Relaxed structures from a DFT study of Ti at the coincidence interface of Ir(111) with O-terminated α-quartz SiO2(0001)

They can include metastable forms and reference structures, such as a clean host or a free molecule. Learned potentials proposed many of the starting structures, and made any amorphous part.

A periodic cell (Ir77O48Si20Ti), relaxed in r2SCAN with the first 25 atoms held:
146
Lattice="9.5154 2.3545 0 -6.7967 7.0634 0 0.8996 0.0481 23.8872" pbc="T T T"
Ir -0.681 1.996 0.01
Ir 1.991 2.03 0.013
Ir 4.711 2.02 0.024
Ir 7.373 2.006 0.012
Ir -2.09 4.313 0.049
Ir -0.788 6.667 0.036
Ir 4.712 6.738 0.035
Ir 0.621 4.396 0.058
Si 3.661 5.939 20.969
Si 1.976 1.242 21.064
Si 6.921 3.018 21.11
Si -1.114 5.531 21.125
O 3.867 4.544 21.793
O -5.101 6.904 21.824
O 6.925 4.425 21.892
O 2.847 6.952 21.947
O -1.066 4.178 21.991
O 1.692 2.418 22.22
O -1.355 6.789 22.16
O 6.952 1.861 22.285
Ir 4.201 4.455 23.779
Ir -5.232 6.776 23.821
Ir 6.935 4.45 23.862
Ir -2.529 6.747 23.866
Ir 2.864 6.812 23.873
Ir 3.336 1.254 2.139
Ir 4.688 3.61 2.12
Ir 7.424 3.607 2.119
Ir -4.817 5.968 2.137
Ir 0.627 5.971 2.128
Ir 1.991 8.316 2.12
Ir 0.627 1.232 2.193
Ir -0.735 3.587 2.201
Ir 2.006 3.607 2.185
Ir -2.107 5.931 2.21
Ir 6.041 5.939 2.175
Ir 3.327 5.956 2.155
Ir -0.737 8.303 2.228
Ir -2.104 2.805 4.369
Ir 0.628 2.804 4.399
Ir 3.339 2.801 4.378
Ir 6.054 2.804 4.39
Ir 8.778 2.806 4.37
Ir -3.462 5.172 4.387
Ir -0.74 5.157 4.378
Ir 1.98 5.158 4.394
Ir 4.691 5.15 4.388
Ir -4.824 7.509 4.375
Ir -2.098 7.517 4.41
Ir 0.625 7.516 4.385
Ir 3.342 7.5 4.408
Ir -0.745 2.023 6.622
Ir 1.98 2.024 6.625
Ir 4.699 2.027 6.619
Ir 7.415 2.019 6.607
Ir -2.1 4.368 6.611
Ir 0.626 4.383 6.603
Ir 3.343 4.372 6.625
Ir 6.05 4.381 6.597
Ir -6.181 6.731 6.602
Ir -3.452 6.727 6.628
Ir -0.73 6.742 6.604
Ir 1.979 6.722 6.621
Ir 4.693 6.732 6.607
Ir 0.599 1.246 8.788
Ir -0.776 3.582 8.815
Ir 4.693 3.576 8.83
Ir 7.415 3.6 8.83
Ir -2.103 5.937 8.84
Ir 0.627 5.938 8.834
Ir 6.083 5.945 8.817
Ir -4.829 5.951 8.776
Ir 1.977 8.258 8.849
Ir 3.326 1.23 8.891
Ir 1.959 3.579 8.897
Ir 3.335 5.898 8.889
Ir -0.736 8.262 8.857
Ir 6.079 2.81 10.937
Ir 8.774 2.778 10.936
Ir -0.788 5.169 10.948
Ir 1.896 0.517 10.981
Ir 0.521 2.829 10.975
Ir 3.374 2.819 11.028
Ir 1.955 5.146 11.027
Ir 4.811 5.141 10.97
Ir -3.457 5.227 10.96
Ir 3.402 7.477 10.972
Ir -2.095 7.513 11.06
Ir 0.633 7.525 11.055
Ti -2.081 2.833 11.531
O 0.369 0.279 12.676
O 4.885 7.587 12.695
O -0.661 2.672 12.879
O 6.047 5.273 12.884
O 3.387 2.835 12.975
O 1.935 5.139 12.967
O 0.706 7.492 13.029
O -2.126 7.588 13.029
Si -0.155 1.381 13.774
Si 0.989 6.121 13.843
Si 5.478 6.529 13.803
Si 4.352 1.882 13.862
O -0.371 5.327 14.244
O 5.672 2.726 14.285
O 1.093 1.827 14.659
O 8.213 3.1 14.694
O -2.908 4.918 14.673
O 4.329 5.935 14.729
O 3.62 1.462 15.245
O 1.782 6.453 15.215
Si 6.791 2.877 15.436
Si -1.473 5.129 15.403
Si 2.116 1.279 15.774
Si 3.172 5.928 15.842
O -4.976 6.796 16.13
O -1.222 3.782 16.269
O 6.777 1.564 16.363
O 6.55 4.168 16.393
O 3.004 4.428 16.404
O -1.42 6.377 16.43
O 3.568 6.91 17.047
O 1.882 2.145 17.108
Si 7.421 5.215 17.28
Si -0.645 7.49 17.323
Si 4.002 8.396 17.461
Si 2.434 3.561 17.646
O 0.608 6.866 18.14
O 2.75 9.2 18.065
O 6.395 6.077 18.175
O -1.068 2.13 18.27
O -1.738 8.105 18.346
O 1.212 4.338 18.361
O -4.366 5.97 18.593
O 3.639 3.265 18.668
Si 9.191 3.325 19.087
Si 1.222 5.758 19.141
Si -3.531 4.79 19.32
Si 4.444 2.088 19.415
O 2.757 5.955 19.614
O 0.985 1.546 19.83
O -2.213 5.464 19.956
O 8.225 2.737 20.225
O 5.643 2.814 20.187
O 3.483 1.348 20.488
O 0.331 5.75 20.471
O 5.124 6.466 20.501

A periodic cell (Ir78O48Si20Ti), relaxed in r2SCAN with the first 25 atoms held:
147
Lattice="9.5154 2.3545 0 -6.7967 7.0634 0 0.8996 0.0481 23.8872" pbc="T T T"
Ir -0.681 1.996 0.01
Ir 1.991 2.03 0.013
Ir 4.711 2.02 0.024
Ir 7.373 2.006 0.012
Ir -2.09 4.313 0.049
Ir -0.788 6.667 0.036
Ir 4.712 6.738 0.035
Ir 0.621 4.396 0.058
Si 3.661 5.939 20.969
Si 1.976 1.242 21.064
Si 6.921 3.018 21.11
Si -1.114 5.531 21.125
O 3.867 4.544 21.793
O -5.101 6.904 21.824
O 6.925 4.425 21.892
O 2.847 6.952 21.947
O -1.066 4.178 21.991
O 1.692 2.418 22.22
O -1.355 6.789 22.16
O 6.952 1.861 22.285
Ir 4.201 4.455 23.779
Ir -5.232 6.776 23.821
Ir 6.935 4.45 23.862
Ir -2.529 6.747 23.866
Ir 2.864 6.812 23.873
Ir 3.33 1.256 2.135
Ir 4.678 3.614 2.11
Ir 7.417 3.607 2.118
Ir -4.82 5.97 2.134
Ir 0.619 5.967 2.123
Ir 3.323 5.959 2.145
Ir 1.984 8.321 2.108
Ir 0.622 1.236 2.188
Ir -0.74 3.59 2.198
Ir 1.999 3.608 2.178
Ir -2.115 5.929 2.206
Ir 6.035 5.94 2.169
Ir -0.749 8.306 2.223
Ir -2.118 2.806 4.355
Ir 0.615 2.806 4.391
Ir 3.325 2.799 4.364
Ir 6.041 2.8 4.379
Ir 8.763 2.807 4.354
Ir -3.477 5.175 4.381
Ir -0.755 5.162 4.375
Ir 1.971 5.165 4.38
Ir 4.673 5.153 4.373
Ir -4.838 7.511 4.366
Ir -2.109 7.519 4.402
Ir 0.607 7.511 4.362
Ir 3.317 7.509 4.385
Ir -0.76 2.025 6.605
Ir 1.964 2.027 6.615
Ir 4.669 2.034 6.607
Ir 7.387 2.026 6.595
Ir -2.13 4.371 6.597
Ir 0.605 4.385 6.584
Ir 3.313 4.377 6.6
Ir 6.023 4.375 6.565
Ir -6.2 6.735 6.58
Ir -3.476 6.734 6.617
Ir -0.759 6.731 6.594
Ir 1.954 6.724 6.6
Ir 4.669 6.737 6.58
Ir 0.593 1.245 8.773
Ir -0.746 3.61 8.752
Ir 4.652 3.582 8.79
Ir 7.4 3.578 8.785
Ir -4.855 5.946 8.778
Ir 3.273 5.935 8.85
Ir -2.132 5.964 8.833
Ir 0.586 5.951 8.828
Ir 5.994 5.966 8.755
Ir -0.771 8.283 8.839
Ir 1.919 8.287 8.774
Ir 3.305 1.241 8.886
Ir 1.934 3.584 8.892
Ir 1.909 0.476 10.945
Ir 8.734 2.787 10.943
Ir -2.148 2.853 10.878
Ir -0.8 5.144 10.937
Ir 4.681 5.169 10.931
Ir 3.303 7.482 10.922
Ir 0.521 2.806 11.033
Ir 3.343 2.836 11.041
Ir 6.053 2.873 10.96
Ir -3.508 5.164 10.955
Ir 1.934 5.154 11.037
Ir 0.591 7.514 11.043
Ir -2.097 7.554 11.037
O 3.161 9.309 12.623
O -3.815 5.479 12.863
O 3.505 2.938 13.036
O 1.762 5.072 12.99
O 0.722 7.502 13.038
O -1.996 7.696 13.019
O -0.209 2.38 13.099
Ti 7.279 4.176 13.072
Si 0.264 0.996 13.81
Si 4.558 2.009 13.811
O 6.649 5.563 13.934
Si 0.921 6.129 13.879
Si -3.76 4.554 14.147
O 5.965 2.894 14.223
O -0.479 5.46 14.394
O 4.299 6.362 14.55
O 1.555 0.973 14.702
O 8.365 3.082 14.659
O 1.762 6.444 15.238
O 4.035 1.662 15.313
O -3.001 5.379 15.312
Si 6.977 2.862 15.547
Si -1.424 5.245 15.681
Si 3.269 6.333 15.785
Si 2.544 1.454 15.88
O -1.229 3.772 16.331
O 0.075 8.547 16.299
O 1.971 2.819 16.495
O 6.736 4.066 16.579
O 3.438 4.991 16.661
O 3.627 7.607 16.682
O -1.122 6.296 16.844
O -4.269 7.37 16.986
Si -2.12 2.964 17.404
Si 2.559 3.929 17.507
Si -0.491 7.606 17.491
Si -5.399 6.424 17.637
O 9.565 2.561 17.93
O 6.255 6.22 18.115
O 1.247 4.617 18.161
O 5.141 1.227 18.348
O 0.798 7.222 18.383
O -1.173 2.428 18.582
O 3.523 3.26 18.61
O -4.687 5.904 18.975
Si 9.144 3.519 19.156
Si 1.27 5.891 19.161
Si 4.412 2.189 19.42
Si -3.599 4.795 19.418
O 2.822 5.972 19.592
O 0.976 1.647 19.871
O -2.242 5.479 19.964
O 8.212 2.727 20.195
O 5.602 2.917 20.209
O 0.329 5.708 20.438
O 3.474 1.372 20.454
O 5.193 6.351 20.605

A periodic cell (Ir77O48Si20Ti), relaxed in r2SCAN with the first 25 atoms held:
146
Lattice="9.5154 2.3545 0 -6.7967 7.0634 0 0.8996 0.0481 23.8872" pbc="T T T"
Ir -0.681 1.996 0.01
Ir 1.991 2.03 0.013
Ir 4.711 2.02 0.024
Ir 7.373 2.006 0.012
Ir -2.09 4.313 0.049
Ir -0.788 6.667 0.036
Ir 4.712 6.738 0.035
Ir 0.621 4.396 0.058
Si 3.661 5.939 20.969
Si 1.976 1.242 21.064
Si 6.921 3.018 21.11
Si -1.114 5.531 21.125
O 3.867 4.544 21.793
O -5.101 6.904 21.824
O 6.925 4.425 21.892
O 2.847 6.952 21.947
O -1.066 4.178 21.991
O 1.692 2.418 22.22
O -1.355 6.789 22.16
O 6.952 1.861 22.285
Ir 4.201 4.455 23.779
Ir -5.232 6.776 23.821
Ir 6.935 4.45 23.862
Ir -2.529 6.747 23.866
Ir 2.864 6.812 23.873
Ir 3.341 1.251 2.141
Ir 4.692 3.609 2.12
Ir 7.425 3.607 2.119
Ir -4.814 5.971 2.139
Ir 0.628 5.967 2.127
Ir 1.992 8.317 2.121
Ir 0.631 1.23 2.193
Ir -0.73 3.587 2.203
Ir 2.01 3.606 2.186
Ir -2.108 5.929 2.213
Ir 6.045 5.94 2.175
Ir 3.33 5.958 2.154
Ir -0.735 8.302 2.229
Ir -2.097 2.803 4.367
Ir 0.632 2.804 4.399
Ir 3.346 2.799 4.376
Ir 6.062 2.802 4.392
Ir 8.783 2.806 4.37
Ir 4.698 5.148 4.387
Ir -3.459 5.166 4.398
Ir -0.735 5.152 4.38
Ir 1.989 5.159 4.395
Ir -4.82 7.512 4.384
Ir -2.084 7.511 4.418
Ir 0.633 7.511 4.382
Ir 3.344 7.501 4.399
Ir -0.734 2.013 6.625
Ir 1.993 2.007 6.609
Ir 4.707 2.023 6.619
Ir 7.419 2.023 6.627
Ir -2.084 4.361 6.626
Ir 0.631 4.375 6.618
Ir 3.354 4.373 6.619
Ir 6.058 4.377 6.599
Ir -6.175 6.718 6.6
Ir -3.441 6.723 6.628
Ir -0.729 6.744 6.597
Ir 1.983 6.716 6.621
Ir 4.714 6.73 6.599
Ir 0.628 1.24 8.786
Ir -0.743 3.585 8.828
Ir 4.675 3.573 8.838
Ir 7.434 3.575 8.828
Ir -4.821 5.948 8.771
Ir -2.102 5.946 8.842
Ir 0.651 5.922 8.842
Ir 6.098 5.937 8.832
Ir 3.339 1.225 8.88
Ir 1.976 3.59 8.87
Ir 3.339 5.894 8.883
Ir 1.993 8.229 8.856
Ir -0.732 8.255 8.875
Ir 8.785 2.74 10.948
Ir 1.926 0.522 10.972
Ir 3.352 2.819 11.004
Ir 6.095 2.792 10.957
Ir 0.561 2.876 10.974
Ir 4.798 5.096 10.975
Ir -3.496 5.242 10.957
Ir -0.765 5.185 10.95
Ir 3.384 7.482 10.967
Ir -2.068 7.498 11.057
Ir 0.664 7.485 11.058
Ir -2.058 2.863 11.249
Ti 2.036 5.121 11.275
O 0.348 0.266 12.687
O 4.834 7.609 12.696
O -0.587 2.718 12.81
O 5.947 5.24 12.798
O 3.317 2.798 12.964
O 1.887 5.16 13.042
O 0.703 7.514 13.048
O -2.117 7.585 13.024
Si -0.195 1.399 13.738
Si 4.305 1.873 13.846
Si 5.457 6.515 13.751
Si 0.968 6.181 13.918
O 5.599 2.748 14.284
O -0.371 5.363 14.304
O 8.131 3.155 14.629
O -2.906 4.885 14.611
O 1.025 1.83 14.673
O 4.328 5.918 14.708
O 3.569 1.433 15.219
O 1.805 6.52 15.257
Si 6.741 2.878 15.413
Si -1.512 5.12 15.412
Si 2.069 1.275 15.764
Si 3.19 5.927 15.844
O -5.016 6.791 16.124
O -1.266 3.766 16.265
O -0.052 8.596 16.304
O 6.516 4.136 16.417
O 2.984 4.423 16.383
O -1.479 6.358 16.457
O 1.871 2.143 17.104
O 3.624 6.877 17.061
Si 7.404 5.185 17.285
Si -0.667 7.484 17.308
Si 4.012 8.378 17.465
Si 2.424 3.561 17.635
O 0.593 6.866 18.124
O 2.754 9.155 18.092
O -1.057 2.095 18.242
O 6.398 6.043 18.206
O -1.738 8.127 18.336
O 1.207 4.344 18.351
O -4.337 5.968 18.578
O 3.631 3.273 18.659
Si 9.194 3.305 19.085
Si 1.217 5.765 19.133
Si -3.525 4.784 19.323
Si 4.44 2.101 19.41
O 2.751 5.959 19.614
O 0.984 1.539 19.828
O -2.211 5.463 19.956
O 8.223 2.734 20.227
O 5.64 2.823 20.186
O 3.482 1.356 20.483
O 0.328 5.755 20.465
O 5.12 6.476 20.505

A periodic cell (Ir77O48Si20Ti), relaxed in r2SCAN with the first 25 atoms held:
146
Lattice="9.5154 2.3545 0 -6.7967 7.0634 0 0.8996 0.0481 23.8872" pbc="T T T"
Ir -0.681 1.996 0.01
Ir 1.991 2.03 0.013
Ir 4.711 2.02 0.024
Ir 7.373 2.006 0.012
Ir -2.09 4.313 0.049
Ir -0.788 6.667 0.036
Ir 4.712 6.738 0.035
Ir 0.621 4.396 0.058
Si 3.661 5.939 20.969
Si 1.976 1.242 21.064
Si 6.921 3.018 21.11
Si -1.114 5.531 21.125
O 3.867 4.544 21.793
O -5.101 6.904 21.824
O 6.925 4.425 21.892
O 2.847 6.952 21.947
O -1.066 4.178 21.991
O 1.692 2.418 22.22
O -1.355 6.789 22.16
O 6.952 1.861 22.285
Ir 4.201 4.455 23.779
Ir -5.232 6.776 23.821
Ir 6.935 4.45 23.862
Ir -2.529 6.747 23.866
Ir 2.864 6.812 23.873
Ir 3.337 1.256 2.139
Ir 4.688 3.609 2.122
Ir 7.424 3.611 2.122
Ir -4.816 5.971 2.139
Ir 0.632 5.968 2.131
Ir 1.991 8.321 2.119
Ir 0.628 1.235 2.193
Ir -0.734 3.599 2.208
Ir 1.997 3.605 2.193
Ir -2.108 5.933 2.212
Ir 6.04 5.941 2.174
Ir 3.328 5.959 2.153
Ir -0.736 8.309 2.232
Ir -2.106 2.806 4.369
Ir 0.626 2.805 4.405
Ir 3.344 2.804 4.38
Ir 6.057 2.807 4.406
Ir 8.777 2.807 4.374
Ir -3.459 5.174 4.393
Ir -0.742 5.167 4.388
Ir 1.99 5.164 4.395
Ir 4.698 5.155 4.391
Ir -4.822 7.511 4.376
Ir -2.095 7.525 4.414
Ir 0.626 7.523 4.384
Ir 3.342 7.508 4.406
Ir -0.725 2.036 6.599
Ir 1.99 2.028 6.626
Ir 4.703 2.032 6.633
Ir 7.411 2.041 6.642
Ir -2.099 4.367 6.631
Ir 0.622 4.385 6.615
Ir 3.33 4.393 6.595
Ir 6.054 4.38 6.615
Ir -6.181 6.737 6.607
Ir -3.444 6.732 6.631
Ir -0.728 6.727 6.587
Ir 1.972 6.736 6.62
Ir 4.699 6.731 6.622
Ir 0.608 1.254 8.784
Ir -0.764 3.593 8.821
Ir 6.087 5.935 8.83
Ir -4.825 5.959 8.777
Ir 0.625 5.95 8.836
Ir 3.341 1.246 8.886
Ir 1.969 3.587 8.879
Ir 4.712 3.567 8.867
Ir 7.395 3.577 8.899
Ir 3.34 5.905 8.875
Ir -2.1 5.965 8.855
Ir -0.749 8.318 8.909
Ir 1.958 8.278 8.858
Ir 1.941 0.502 10.979
Ir 8.79 2.74 10.959
Ir 3.333 2.812 11.016
Ir 0.554 2.857 10.981
Ir 2.008 5.145 11.015
Ir -3.489 5.215 10.97
Ir -0.76 5.212 10.958
Ir 4.769 5.15 10.962
Ir -2.115 7.539 11.05
Ir 0.624 7.516 11.044
Ir 3.371 7.518 10.966
Ti 6.103 2.812 11.094
Ir -2.072 2.819 11.253
O 0.389 0.266 12.687
O 4.884 7.545 12.714
O -0.588 2.715 12.814
O 5.956 5.138 12.782
O 3.367 2.825 12.975
O 1.978 5.153 12.957
O 0.685 7.484 13.028
O -2.159 7.571 13.027
Si -0.163 1.399 13.735
Si 5.508 6.439 13.749
Si 1.026 6.124 13.837
Si 4.307 1.858 13.863
O 5.665 2.689 14.22
O -0.304 5.3 14.271
O 8.171 3.133 14.623
O -2.833 4.803 14.578
O 1.056 1.839 14.667
O 4.398 5.847 14.728
O 1.856 6.481 15.181
O 3.591 1.463 15.255
Si 6.773 2.861 15.392
Si -1.447 5.085 15.382
Si 2.08 1.278 15.776
Si 3.216 5.896 15.82
O -5.005 6.791 16.117
O -1.215 3.756 16.281
O -0.039 8.602 16.309
O 6.535 4.143 16.365
O 2.983 4.406 16.388
O -1.443 6.351 16.398
O 3.626 6.868 17.029
O 1.861 2.134 17.118
Si 7.421 5.171 17.268
Si -0.658 7.468 17.288
Si 4.022 8.361 17.451
Si 2.426 3.55 17.644
O 0.599 6.845 18.104
O 2.769 9.128 18.099
O -1.06 2.054 18.224
O 6.414 6.02 18.197
O -1.734 8.099 18.323
O 1.213 4.328 18.37
O -4.319 5.945 18.554
O 3.644 3.255 18.651
Si 9.2 3.283 19.085
Si 1.219 5.759 19.132
Si -3.515 4.764 19.311
Si 4.449 2.079 19.402
O 2.752 5.96 19.612
O 0.983 1.532 19.826
O -2.207 5.449 19.952
O 8.226 2.728 20.231
O 5.647 2.803 20.179
O 3.482 1.346 20.476
O 0.326 5.765 20.462
O 5.121 6.467 20.494

A periodic cell (Ir78O48Si20Ti), relaxed in r2SCAN with the first 25 atoms held:
147
Lattice="9.5154 2.3545 0 -6.7967 7.0634 0 0.8996 0.0481 23.8872" pbc="T T T"
Ir -0.681 1.996 0.01
Ir 1.991 2.03 0.013
Ir 4.711 2.02 0.024
Ir 7.373 2.006 0.012
Ir -2.09 4.313 0.049
Ir -0.788 6.667 0.036
Ir 4.712 6.738 0.035
Ir 0.621 4.396 0.058
Si 3.661 5.939 20.969
Si 1.976 1.242 21.064
Si 6.921 3.018 21.11
Si -1.114 5.531 21.125
O 3.867 4.544 21.793
O -5.101 6.904 21.824
O 6.925 4.425 21.892
O 2.847 6.952 21.947
O -1.066 4.178 21.991
O 1.692 2.418 22.22
O -1.355 6.789 22.16
O 6.952 1.861 22.285
Ir 4.201 4.455 23.779
Ir -5.232 6.776 23.821
Ir 6.935 4.45 23.862
Ir -2.529 6.747 23.866
Ir 2.864 6.812 23.873
Ir 3.329 1.254 2.134
Ir 4.677 3.612 2.11
Ir 7.417 3.602 2.118
Ir -4.823 5.966 2.132
Ir 0.617 5.965 2.125
Ir 3.325 5.955 2.148
Ir 1.982 8.321 2.111
Ir 0.623 1.23 2.192
Ir -0.74 3.584 2.199
Ir 1.997 3.605 2.178
Ir -2.117 5.925 2.207
Ir 6.037 5.938 2.168
Ir -0.751 8.303 2.223
Ir -2.12 2.799 4.356
Ir 0.614 2.801 4.392
Ir 3.323 2.793 4.363
Ir 6.04 2.793 4.383
Ir 8.761 2.801 4.358
Ir 4.671 5.146 4.375
Ir -3.478 5.165 4.381
Ir -0.756 5.153 4.378
Ir 1.967 5.158 4.377
Ir -4.835 7.502 4.373
Ir -2.108 7.512 4.403
Ir 0.605 7.504 4.363
Ir 3.317 7.499 4.389
Ir -0.772 2.011 6.607
Ir 1.958 2.023 6.617
Ir 4.668 2.026 6.608
Ir 7.38 2.025 6.61
Ir -2.13 4.359 6.602
Ir 0.593 4.372 6.601
Ir 3.314 4.368 6.609
Ir 6.019 4.368 6.566
Ir -3.494 6.732 6.597
Ir -0.763 6.731 6.602
Ir 1.956 6.721 6.594
Ir 4.679 6.719 6.597
Ir 3.308 9.074 6.579
Ir 0.593 1.221 8.757
Ir -0.764 3.591 8.79
Ir 4.647 3.566 8.798
Ir 7.4 3.588 8.811
Ir -4.855 5.932 8.773
Ir 0.577 5.947 8.803
Ir 3.271 5.933 8.844
Ir -2.156 5.958 8.812
Ir 6.023 5.954 8.787
Ir 1.919 8.281 8.781
Ir 3.3 1.222 8.887
Ir 1.942 3.577 8.858
Ir -0.787 8.264 8.853
Ir 1.895 0.443 10.938
Ir 6.051 2.846 10.944
Ir 8.714 2.801 10.935
Ir -0.806 5.144 10.948
Ir 4.682 5.152 10.94
Ir 3.294 7.461 10.922
Ir -2.171 2.779 10.968
Ir 0.576 2.758 11.01
Ir 3.339 2.825 11.031
Ir -3.52 5.153 10.96
Ir 1.937 5.154 11.028
Ir -2.105 7.523 11.046
Ir 0.59 7.513 11.033
O 3.131 9.351 12.6
O -3.958 5.425 12.867
O 3.467 2.905 13.016
O 1.45 4.995 13.048
O -2.008 7.682 13.02
O 0.402 2.451 13.148
Ti -0.427 4.114 13.14
O 0.801 7.601 13.061
O -2.144 3.649 13.694
Si 4.557 2.014 13.816
Si 0.277 0.963 13.854
Si 1.106 6.319 13.939
Si -3.458 4.55 14.099
O 5.91 2.881 14.158
O -0.289 5.578 14.593
O 8.445 3.174 14.698
O 4.814 6.044 14.685
O 1.541 0.801 14.806
O 2.186 6.553 15.085
O 4.003 1.65 15.303
O -2.884 5.541 15.265
Si 6.982 2.996 15.367
Si -1.389 5.402 15.838
Si 3.63 6.264 15.767
Si 2.534 1.439 15.903
O 6.941 1.661 16.282
O -1.185 3.926 16.438
O 6.708 4.239 16.38
O 1.956 2.843 16.463
O 3.952 7.573 16.621
O 3.514 4.949 16.674
O -1.079 6.489 16.922
O -4.201 7.458 17.113
Si -2.114 2.969 17.363
Si 2.542 3.95 17.492
Si -0.411 7.825 17.498
Si -5.297 6.408 17.648
O 9.605 2.433 17.935
O 1.247 4.738 18.071
O 6.276 6.183 18.151
O 5.195 1.419 18.332
O 0.843 7.346 18.403
O -1.157 2.311 18.463
O 3.422 3.293 18.671
O -4.654 5.88 19.012
Si 9.152 3.436 19.115
Si 1.271 5.968 19.134
Si 4.386 2.257 19.443
Si -3.582 4.763 19.444
O 2.821 5.995 19.592
O 0.953 1.605 19.869
O -2.235 5.468 19.969
O 8.179 2.701 20.162
O 5.559 2.972 20.268
O 3.472 1.372 20.447
O 0.312 5.732 20.394
O 5.203 6.329 20.631

A slab (Ir77O48Si20Ti), relaxed in r2SCAN with the first 25 atoms held:
146
Lattice="9.5154 2.3545 0 -6.7967 7.0634 0 0 0 35.48" pbc="T T F"
Si 3.661 5.939 15.06
Si 1.976 1.242 15.155
Si 6.921 3.018 15.202
Si -1.114 5.531 15.216
O 3.867 4.544 15.885
O -5.101 6.904 15.916
O 6.925 4.425 15.984
O 2.847 6.952 16.038
O -1.066 4.178 16.082
O 1.692 2.418 16.311
O -1.355 6.789 16.251
O 6.952 1.861 16.377
Ir 4.201 4.455 17.87
Ir -5.232 6.776 17.913
Ir 0.219 2.044 17.989
Ir 2.89 2.078 17.992
Ir 5.61 2.068 18.002
Ir 8.272 2.054 17.991
Ir -3.903 4.432 18.013
Ir -1.19 4.361 18.028
Ir 1.52 4.444 18.036
Ir 6.935 4.45 17.953
Ir -2.529 6.747 17.958
Ir 0.112 6.715 18.015
Ir 2.864 6.812 17.964
O -1.039 1.632 6.499
O 3.728 2.914 6.5
O -4.231 4.861 6.526
O 0.68 6.345 6.507
O -1.399 2.829 7.513
O -4.854 6.009 7.457
O 0.125 7.462 7.523
O 3.145 3.933 7.603
Si -0.586 1.525 8.05
Si 4.142 2.726 8.054
Si -3.88 4.88 8.107
Si 0.961 6.187 8.093
O 0.943 1.608 8.489
O 5.608 3.059 8.578
O -2.448 5.326 8.646
O 2.394 6.426 8.742
O 3.527 1.544 8.962
O 0.173 5.121 9.006
O 8.186 2.908 9.091
O 4.987 6.158 9.126
Si 2.06 1.34 9.616
Si 6.706 2.781 9.725
Si -1.278 5.022 9.71
Si 3.525 6.044 9.821
O -4.831 6.915 10.245
O -1.457 3.534 10.308
O -0.256 8.361 10.318
O 3.297 4.566 10.437
O 1.864 2.392 10.827
O 6.532 3.853 10.931
O -1.368 6.076 10.932
O 3.447 7.107 11.033
Si -2.21 2.788 11.529
Si -5.529 6.185 11.521
Si -0.684 7.406 11.542
Si 2.509 3.678 11.554
O -6.774 7.064 12.049
O 1.282 4.499 12.218
O -3.248 3.761 12.279
O 0.669 7.039 12.352
O -1.776 8.105 12.489
O -1.097 2.329 12.595
O 3.568 3.219 12.679
O -4.462 6.012 12.726
Si -0.341 1.057 13.213
Si 1.255 5.793 13.2
Si -3.583 4.847 13.436
Si 4.417 2.132 13.512
O 2.785 5.936 13.696
O 1.009 1.569 13.916
O -2.246 5.497 14.062
O 8.232 2.719 14.317
O 5.637 2.868 14.254
O 0.323 5.649 14.5
O 3.489 1.397 14.611
O 5.119 6.504 14.637
Ir -1.187 1.299 20.095
Ir 4.238 1.304 20.114
Ir 5.588 3.657 20.104
Ir -3.913 6.013 20.117
Ir 1.525 6.015 20.108
Ir 4.231 6.009 20.133
Ir 2.893 8.371 20.093
Ir 1.53 1.279 20.18
Ir -2.568 3.629 20.154
Ir 0.166 3.64 20.187
Ir 2.904 3.654 20.169
Ir -1.208 5.982 20.188
Ir 0.159 8.353 20.214
Ir 0.171 0.502 22.341
Ir 4.235 2.854 22.343
Ir -1.204 2.847 22.354
Ir 6.96 2.845 22.381
Ir 1.529 2.85 22.386
Ir -2.558 5.216 22.376
Ir 0.162 5.194 22.353
Ir 2.89 5.214 22.368
Ir 5.598 5.198 22.376
Ir -3.916 7.551 22.363
Ir -1.189 7.565 22.392
Ir 1.525 7.559 22.357
Ir 4.239 7.554 22.384
Ir 0.165 2.07 24.601
Ir 2.883 2.065 24.608
Ir 5.612 2.065 24.609
Ir 8.313 2.067 24.6
Ir -3.916 4.42 24.607
Ir -1.196 4.419 24.607
Ir 1.527 4.421 24.601
Ir 4.242 4.42 24.607
Ir 6.962 4.41 24.602
Ir -5.274 6.775 24.6
Ir -2.548 6.781 24.607
Ir 0.164 6.785 24.598
Ir 2.874 6.782 24.6
Ir -1.197 1.259 26.803
Ir 1.498 1.281 26.804
Ir 4.267 1.294 26.801
Ir -2.565 3.614 26.799
Ir 2.898 3.617 26.807
Ir 5.62 3.62 26.81
Ir 0.175 3.662 26.797
Ir -3.889 5.997 26.807
Ir -1.185 6.021 26.809
Ir 1.503 6.012 26.794
Ir 4.22 6.012 26.816
Ir 2.856 8.341 26.804
Ti 0.165 8.348 26.883
Ir 0.151 0.491 28.976
Ir 4.261 2.845 28.976
Ir 6.965 2.829 28.99
Ir -1.187 2.864 28.957
Ir 1.524 2.858 28.966
Ir -2.558 5.195 28.965
Ir 0.166 5.221 28.974
Ir 2.887 5.195 28.962
Ir 5.595 5.223 28.966
Ir -3.926 7.562 28.96
Ir -1.173 7.578 28.989
Ir 1.502 7.572 28.987
Ir 4.26 7.567 28.97
